Relaxed surfaces of SrRb2Tc2O5F2 (I4/mmm)

Miller indices refer to the conventional cell with roughly a = 4.0 Å, c = 22.1 Å. A slab's termination, or an adsorbate's site, needn't be the most stable one. Unless it was free, the lattice is the bulk crystal's, which may come from another functional.

A (001) slab (4 F, 10 O, 4 Rb, 2 Sr and 4 Tc atoms), relaxed in r2SCAN:
24
Lattice="5.6135 0 0 0 5.6134 0 0 0 24.0391" pbc="T T F"
Rb 0 0 7.955
F 2.807 0 7.981
F 0 2.807 7.981
Rb 2.807 2.807 7.955
Tc 2.807 0 10.079
O 1.403 1.403 10.082
O 4.21 1.403 10.082
Tc 0 2.807 10.079
O 1.403 4.21 10.082
O 4.21 4.21 10.082
Sr 0 0 12.02
O 2.807 0 12.02
O 0 2.807 12.02
Sr 2.807 2.807 12.02
Tc 2.807 0 13.96
O 1.403 1.403 13.957
O 4.21 1.403 13.957
Tc 0 2.807 13.96
O 1.403 4.21 13.957
O 4.21 4.21 13.957
Rb 0 0 16.084
F 2.807 0 16.058
F 0 2.807 16.058
Rb 2.807 2.807 16.084
